Relaxed structures: Te2As2Se

One point defect at a time was put into a sheet of Te2As2Se: As vacancy; As-on-Se antisite; Te-on-Se antisite. The perfect cell has 60 atoms. Its lattice was held, and the atoms relaxed.

A sheet of Te2As2Se, relaxed in r2SCAN (our DFT code):
60
Lattice="11.8807 6.8593 0 -11.8807 6.8593 0 0 0 19.7127" pbc="T T F"
Te -3.96 2.286 6.559
Te 0 2.286 6.559
Te 3.96 2.286 6.559
Te -9.901 5.716 6.559
Te -5.94 5.716 6.559
Te -1.98 5.716 6.559
Te 1.98 5.716 6.559
Te 5.94 5.716 6.559
Te 9.901 5.716 6.559
Te -3.96 9.146 6.559
Te 0 9.146 6.559
Te 3.96 9.146 6.559
As -1.98 1.143 8.17
As 1.98 1.143 8.17
As -7.92 4.573 8.17
As -3.96 4.573 8.17
As 0 4.573 8.17
As 3.96 4.573 8.17
As 7.92 4.573 8.17
As -5.94 8.003 8.17
As -1.98 8.003 8.17
As 1.98 8.003 8.17
As 5.94 8.003 8.17
As 0 11.432 8.17
Se 0 0 9.856
Se -5.94 3.43 9.856
Se -1.98 3.43 9.856
Se 1.98 3.43 9.856
Se 5.94 3.43 9.856
Se -7.92 6.859 9.856
Se -3.96 6.859 9.856
Se 0 6.859 9.856
Se 3.96 6.859 9.856
Se 7.92 6.859 9.856
Se -1.98 10.289 9.856
Se 1.98 10.289 9.856
As -3.96 2.286 11.543
As 0 2.286 11.543
As 3.96 2.286 11.543
As -9.901 5.716 11.543
As -5.94 5.716 11.543
As -1.98 5.716 11.543
As 1.98 5.716 11.543
As 5.94 5.716 11.543
As 9.901 5.716 11.543
As -3.96 9.146 11.543
As 0 9.146 11.543
As 3.96 9.146 11.543
Te -1.98 1.143 13.154
Te 1.98 1.143 13.154
Te -7.92 4.573 13.154
Te -3.96 4.573 13.154
Te 0 4.573 13.154
Te 3.96 4.573 13.154
Te 7.92 4.573 13.154
Te -5.94 8.003 13.154
Te -1.98 8.003 13.154
Te 1.98 8.003 13.154
Te 5.94 8.003 13.154
Te 0 11.432 13.154

A sheet of Te2As2Se, relaxed in LDA (GPAW):
60
Lattice="11.6299 6.7145 0 -11.6299 6.7145 0 0 0 19.7127" pbc="T T F"
Te -3.877 2.238 6.596
Te 0 2.238 6.596
Te 3.877 2.238 6.596
Te -9.692 5.595 6.596
Te -5.815 5.595 6.596
Te -1.938 5.595 6.596
Te 1.938 5.595 6.596
Te 5.815 5.595 6.596
Te 9.692 5.595 6.596
Te -3.877 8.953 6.596
Te 0 8.953 6.596
Te 3.877 8.953 6.596
As -1.938 1.119 8.208
As 1.938 1.119 8.208
As -7.753 4.476 8.208
As -3.877 4.476 8.208
As 0 4.476 8.208
As 3.877 4.476 8.208
As 7.753 4.476 8.208
As -5.815 7.834 8.208
As -1.938 7.834 8.208
As 1.938 7.834 8.208
As 5.815 7.834 8.208
As 0 11.191 8.208
Se 0 0 9.856
Se -5.815 3.357 9.856
Se -1.938 3.357 9.856
Se 1.938 3.357 9.856
Se 5.815 3.357 9.856
Se -7.753 6.715 9.856
Se -3.877 6.715 9.856
Se 0 6.715 9.856
Se 3.877 6.715 9.856
Se 7.753 6.715 9.856
Se -1.938 10.072 9.856
Se 1.938 10.072 9.856
As -3.877 2.238 11.504
As 0 2.238 11.504
As 3.877 2.238 11.504
As -9.692 5.595 11.504
As -5.815 5.595 11.504
As -1.938 5.595 11.504
As 1.938 5.595 11.504
As 5.815 5.595 11.504
As 9.692 5.595 11.504
As -3.877 8.953 11.504
As 0 8.953 11.504
As 3.877 8.953 11.504
Te -1.938 1.119 13.117
Te 1.938 1.119 13.117
Te -7.753 4.476 13.117
Te -3.877 4.476 13.117
Te 0 4.476 13.117
Te 3.877 4.476 13.117
Te 7.753 4.476 13.117
Te -5.815 7.834 13.117
Te -1.938 7.834 13.117
Te 1.938 7.834 13.117
Te 5.815 7.834 13.117
Te 0 11.191 13.117

A neutral As vacancy in a sheet of Te2As2Se, 60-atom cell, relaxed in r2SCAN (our DFT code) (doubtful: the cells may differ in a second way, such as a distortion that only some of them made, so their differences needn't come from the stated change):
59
Lattice="11.8807 6.8593 0 -11.8807 6.8593 0 0 0 19.7127" pbc="T T F"
Te -0.096 2.342 6.278
Te 4.057 2.342 6.278
Te 1.98 12.464 6.278
Te -1.872 5.789 6.366
Te 5.832 5.789 6.366
Te -3.951 9.015 6.366
Te 7.911 9.015 6.366
Te -0.118 9.203 6.366
Te 4.078 9.203 6.366
Te 1.98 5.649 6.452
Te -5.998 5.75 6.452
Te 9.959 5.75 6.452
As -1.952 1.192 7.8
As -0.029 4.524 7.8
As 3.989 4.524 7.8
As -5.968 8.052 7.8
As 0.057 11.432 7.8
As 3.904 11.432 7.8
As -1.98 8.003 7.862
As 5.94 8.003 7.862
As -4.044 4.621 8.628
As 8.005 4.621 8.628
As 1.98 7.905 8.628
Se -5.864 3.519 9.858
Se -4 6.748 9.858
Se 7.96 6.748 9.858
Se 0.116 6.881 9.858
Se 3.844 6.881 9.858
Se -2.057 10.379 9.858
Se -2.081 3.488 10.009
Se 6.041 3.488 10.009
Se 1.98 10.172 10.009
Se 0.035 0.02 10.06
Se 1.98 3.389 10.06
Se -7.955 6.879 10.06
As 1.98 5.496 11.477
As -6.131 5.826 11.477
As 10.091 5.826 11.477
As 0.058 2.253 11.596
As 3.902 2.253 11.596
As -9.901 5.783 11.596
As -3.911 2.359 11.757
As -2.019 5.637 11.757
As 5.979 5.637 11.757
As -4.009 9.218 11.757
As 0.087 9.152 11.757
As 3.873 9.152 11.757
Te 1.98 1.143 13.24
Te -7.9 4.592 13.256
Te -3.927 4.554 13.296
Te 0.027 4.581 13.256
Te 3.933 4.581 13.256
Te 7.888 4.554 13.296
Te -5.946 7.975 13.256
Te -1.98 8.003 13.342
Te 1.98 8.04 13.296
Te 5.94 8.003 13.342
Te 9.907 7.975 13.256
Te -0.021 11.451 13.256

A neutral As vacancy in a sheet of Te2As2Se, 60-atom cell, relaxed in PBEsol (our DFT code):
59
Lattice="11.7388 6.7774 0 -11.7388 6.7774 0 0 0 19.7127" pbc="T T F"
Te -3.868 2.25 6.563
Te -1.926 5.614 6.563
Te 1.956 5.622 6.566
Te 5.839 5.614 6.563
Te -5.892 5.661 6.566
Te 9.805 5.661 6.566
Te -3.958 9.028 6.563
Te 0.015 9.08 6.563
Te 3.898 9.08 6.563
Te 0.222 2.131 6.702
Te 3.691 2.131 6.702
Te -9.782 5.904 6.702
As -1.904 1.126 8.183
As -3.909 4.516 8.181
As 0.029 4.474 8.183
As 3.884 4.474 8.183
As 7.822 4.516 8.181
As -7.849 4.565 8.183
As -5.922 7.904 8.183
As -1.956 7.907 8.159
As 1.956 7.912 8.181
As 5.869 7.907 8.159
As 0.023 11.343 8.183
Se -3.903 6.78 9.835
Se -0.008 6.785 9.835
Se 3.921 6.785 9.835
Se 7.816 6.78 9.835
Se -1.959 10.156 9.835
Se 5.872 10.156 9.835
Se -1.957 3.389 9.855
Se 1.956 3.407 9.912
Se 5.87 3.389 9.855
Se -7.81 6.768 9.912
Se 11.723 6.768 9.912
Se 1.956 10.165 9.855
As 1.956 5.538 11.45
As -5.965 5.703 11.45
As 9.878 5.703 11.45
As -3.923 2.298 11.522
As 0.001 2.259 11.531
As 3.912 2.259 11.531
As -9.782 5.649 11.531
As -1.995 5.637 11.522
As 5.908 5.637 11.522
As 0.029 9.009 11.522
As 3.884 9.009 11.522
As -3.903 9.075 11.522
Te 1.956 1.13 13.15
Te -7.812 4.52 13.133
Te 0.008 4.529 13.133
Te 3.904 4.529 13.133
Te -5.864 7.894 13.133
Te -1.956 7.907 13.141
Te 5.869 7.907 13.141
Te 9.777 7.894 13.133
Te -0.014 11.297 13.133
Te -3.898 4.51 13.168
Te 7.811 4.51 13.168
Te 1.956 7.924 13.168

A neutral As-on-Se antisite in a sheet of Te2As2Se, 60-atom cell, relaxed in r2SCAN (our DFT code):
60
Lattice="11.8807 6.8593 0 -11.8807 6.8593 0 0 0 19.7127" pbc="T T F"
Te -3.982 2.299 6.564
Te 0 2.27 6.587
Te 3.982 2.299 6.564
Te -9.915 5.724 6.587
Te -5.943 5.721 6.562
Te -1.983 5.711 6.562
Te 1.983 5.711 6.562
Te 5.943 5.721 6.562
Te 9.915 5.724 6.587
Te -3.955 9.146 6.562
Te 0 9.121 6.564
Te 3.955 9.146 6.562
As -1.93 1.114 8.237
As 1.93 1.114 8.237
As -7.925 4.576 8.177
As -3.969 4.566 8.162
As 0 4.568 8.177
As 3.969 4.566 8.162
As 7.925 4.576 8.177
As -5.942 8.014 8.162
As -1.97 7.998 8.162
As 1.97 7.998 8.162
As 5.942 8.014 8.162
As 0 11.491 8.237
As 0 0 9.856
Se -5.94 3.43 9.856
Se -1.979 3.428 9.856
Se 1.979 3.428 9.856
Se 5.94 3.43 9.856
Se -7.923 6.859 9.856
Se -3.96 6.859 9.856
Se 0 6.859 9.856
Se 3.96 6.859 9.856
Se 7.923 6.859 9.856
Se -1.979 10.291 9.856
Se 1.979 10.291 9.856
As 0 2.228 11.476
As -3.956 2.284 11.536
As 3.956 2.284 11.536
As -9.951 5.745 11.476
As 9.951 5.745 11.476
As 0 9.151 11.536
As -5.942 5.705 11.551
As -1.97 5.72 11.551
As 1.97 5.72 11.551
As 5.942 5.705 11.551
As -3.969 9.153 11.551
As 3.969 9.153 11.551
Te -1.966 1.135 13.125
Te 1.966 1.135 13.125
Te -7.899 4.56 13.149
Te 0 4.598 13.149
Te 7.899 4.56 13.149
Te 0 11.448 13.125
Te -3.955 4.573 13.15
Te 3.955 4.573 13.15
Te -5.943 7.998 13.15
Te -1.983 8.008 13.15
Te 1.983 8.008 13.15
Te 5.943 7.998 13.15

A neutral As-on-Se antisite in a sheet of Te2As2Se, 60-atom cell, relaxed in PBEsol (our DFT code):
60
Lattice="11.7388 6.7774 0 -11.7388 6.7774 0 0 0 19.7127" pbc="T T F"
Te 0 2.246 6.597
Te -3.932 2.27 6.587
Te 3.932 2.27 6.587
Te -1.959 5.645 6.584
Te 1.959 5.645 6.584
Te -9.793 5.654 6.597
Te -5.871 5.652 6.584
Te 5.871 5.652 6.584
Te 9.793 5.654 6.597
Te -3.909 9.036 6.584
Te 0 9.014 6.587
Te 3.909 9.036 6.584
As -1.91 1.103 8.249
As 1.91 1.103 8.249
As -7.828 4.52 8.202
As -3.916 4.511 8.199
As 0 4.515 8.202
As 3.916 4.511 8.199
As 7.828 4.52 8.202
As -5.874 7.913 8.199
As -1.949 7.908 8.199
As 1.949 7.908 8.199
As 5.874 7.913 8.199
As 0 11.349 8.249
As 0 0 9.856
Se -5.869 3.389 9.856
Se -1.958 3.391 9.856
Se 1.958 3.391 9.856
Se 5.869 3.389 9.856
Se -7.824 6.777 9.856
Se -3.913 6.777 9.856
Se 0 6.777 9.856
Se 3.913 6.777 9.856
Se 7.824 6.777 9.856
Se -1.958 10.164 9.856
Se 1.958 10.164 9.856
As 0 2.205 11.463
As -3.91 2.258 11.51
As 3.91 2.258 11.51
As -5.874 5.642 11.513
As -1.949 5.647 11.513
As 1.949 5.647 11.513
As 5.874 5.642 11.513
As -9.829 5.675 11.463
As 9.829 5.675 11.463
As -3.916 9.043 11.513
As 0 9.039 11.51
As 3.916 9.043 11.513
Te -1.946 1.123 13.116
Te 1.946 1.123 13.116
Te -7.807 4.507 13.126
Te -3.909 4.519 13.129
Te 0 4.54 13.126
Te 3.909 4.519 13.129
Te 7.807 4.507 13.126
Te -5.871 7.903 13.129
Te -1.959 7.91 13.129
Te 1.959 7.91 13.129
Te 5.871 7.903 13.129
Te 0 11.308 13.116

A neutral Te-on-Se antisite in a sheet of Te2As2Se, 60-atom cell, relaxed in r2SCAN (our DFT code):
60
Lattice="11.8807 6.8593 0 -11.8807 6.8593 0 0 0 19.7127" pbc="T T F"
Te -4.028 2.325 6.508
Te 0 2.299 6.538
Te 4.028 2.325 6.508
Te -9.89 5.71 6.538
Te 9.89 5.71 6.538
Te 0 9.068 6.508
Te -5.946 5.728 6.557
Te -1.988 5.705 6.557
Te 1.988 5.705 6.557
Te 5.946 5.728 6.557
Te -3.946 9.145 6.557
Te 3.946 9.145 6.557
As -2.023 1.168 8.116
As 2.023 1.168 8.116
As 0 11.383 8.116
As -7.929 4.578 8.174
As -3.979 4.577 8.158
As 0 4.563 8.174
As 3.979 4.577 8.158
As 7.929 4.578 8.174
As -5.927 8.016 8.158
As -1.974 7.984 8.158
As 1.974 7.984 8.158
As 5.927 8.016 8.158
Te 0 0 9.856
Se -5.94 3.43 9.856
Se -1.978 3.426 9.856
Se 1.978 3.426 9.856
Se 5.94 3.43 9.856
Se -7.925 6.859 9.856
Se -3.96 6.859 9.856
Se 0 6.859 9.856
Se 3.96 6.859 9.856
Se 7.925 6.859 9.856
Se -1.978 10.293 9.856
Se 1.978 10.293 9.856
As -3.952 2.282 11.538
As 3.952 2.282 11.538
As 0 9.155 11.538
As 0 2.336 11.597
As -9.858 5.691 11.597
As -5.927 5.702 11.555
As -1.974 5.734 11.555
As 1.974 5.734 11.555
As 5.927 5.702 11.555
As 9.858 5.691 11.597
As -3.979 9.142 11.555
As 3.979 9.142 11.555
Te -1.991 1.149 13.174
Te 1.991 1.149 13.174
Te -7.853 4.534 13.204
Te 7.853 4.534 13.204
Te -3.946 4.574 13.155
Te 3.946 4.574 13.155
Te 0 4.651 13.204
Te -5.946 7.99 13.155
Te -1.988 8.014 13.155
Te 1.988 8.014 13.155
Te 5.946 7.99 13.155
Te 0 11.42 13.174

A neutral Te-on-Se antisite in a sheet of Te2As2Se, 60-atom cell, relaxed in PBEsol (our DFT code):
60
Lattice="11.7388 6.7774 0 -11.7388 6.7774 0 0 0 19.7127" pbc="T T F"
Te -3.985 2.301 6.529
Te 3.985 2.301 6.529
Te 0 8.954 6.529
Te 0 2.273 6.562
Te -9.77 5.641 6.562
Te -1.964 5.637 6.579
Te 1.964 5.637 6.579
Te 9.77 5.641 6.562
Te -5.875 5.659 6.579
Te 5.875 5.659 6.579
Te -3.9 9.036 6.579
Te 3.9 9.036 6.579
As -2.004 1.157 8.138
As 2.004 1.157 8.138
As 0 11.241 8.138
As -7.829 4.52 8.204
As -3.926 4.522 8.193
As 0 4.514 8.204
As 3.926 4.522 8.193
As 7.829 4.52 8.204
As -5.86 7.916 8.193
As -1.953 7.894 8.193
As 1.953 7.894 8.193
As 5.86 7.916 8.193
Te 0 0 9.856
Se -5.869 3.389 9.856
Se -1.956 3.388 9.856
Se 1.956 3.388 9.856
Se 5.869 3.389 9.856
Se -7.826 6.777 9.856
Se -3.913 6.777 9.856
Se 0 6.777 9.856
Se 3.913 6.777 9.856
Se 7.826 6.777 9.856
Se -1.956 10.166 9.856
Se 1.956 10.166 9.856
As -3.909 2.257 11.509
As 3.909 2.257 11.509
As -5.86 5.638 11.52
As 5.86 5.638 11.52
As -1.953 5.661 11.52
As 1.953 5.661 11.52
As -3.926 9.033 11.52
As 0 9.04 11.509
As 3.926 9.033 11.52
As 0 2.314 11.575
As -9.735 5.62 11.575
As 9.735 5.62 11.575
Te -3.9 4.519 13.133
Te 3.9 4.519 13.133
Te -5.875 7.895 13.133
Te -1.964 7.918 13.133
Te 1.964 7.918 13.133
Te 5.875 7.895 13.133
Te -1.969 1.137 13.151
Te 1.969 1.137 13.151
Te -7.754 4.477 13.183
Te 7.754 4.477 13.183
Te 0 4.601 13.183
Te 0 11.282 13.151

A neutral Te-on-Se antisite in a sheet of Te2As2Se, 60-atom cell, relaxed in LDA (GPAW):
60
Lattice="11.6299 6.7145 0 -11.6299 6.7145 0 0 0 19.7127" pbc="T T F"
Te -3.947 2.279 6.546
Te 3.947 2.279 6.546
Te 0 8.872 6.546
Te 0 2.252 6.577
Te -9.679 5.588 6.577
Te -5.82 5.607 6.594
Te -1.945 5.585 6.594
Te 1.945 5.585 6.594
Te 5.82 5.607 6.594
Te 9.679 5.588 6.577
Te -3.864 8.952 6.594
Te 3.864 8.952 6.594
As -1.985 1.146 8.148
As 1.985 1.146 8.148
As 0 11.137 8.148
As -7.756 4.478 8.211
As -3.889 4.48 8.201
As 0 4.473 8.211
As 3.889 4.48 8.201
As 7.756 4.478 8.211
As -5.806 7.842 8.201
As -1.935 7.821 8.201
As 1.935 7.821 8.201
As 5.806 7.842 8.201
Te 0 0 9.856
Se -5.815 3.357 9.856
Se -1.938 3.357 9.856
Se 1.938 3.357 9.856
Se 5.815 3.357 9.856
Se -7.753 6.715 9.856
Se -3.877 6.715 9.856
Se 0 6.715 9.856
Se 3.877 6.715 9.856
Se 7.753 6.715 9.856
Se -1.938 10.072 9.856
Se 1.938 10.072 9.856
As -3.874 2.237 11.501
As 3.874 2.237 11.501
As -5.806 5.587 11.512
As -1.935 5.608 11.512
As 1.935 5.608 11.512
As 5.806 5.587 11.512
As -3.889 8.949 11.512
As 3.889 8.949 11.512
As 0 8.956 11.501
As 0 2.292 11.565
As -9.645 5.569 11.565
As 9.645 5.569 11.565
Te -1.95 1.126 13.135
Te 1.95 1.126 13.135
Te -3.864 4.477 13.119
Te 3.864 4.477 13.119
Te -5.82 7.822 13.119
Te -1.945 7.844 13.119
Te 1.945 7.844 13.119
Te 5.82 7.822 13.119
Te 0 11.177 13.135
Te -7.683 4.436 13.167
Te 7.683 4.436 13.167
Te 0 4.557 13.167
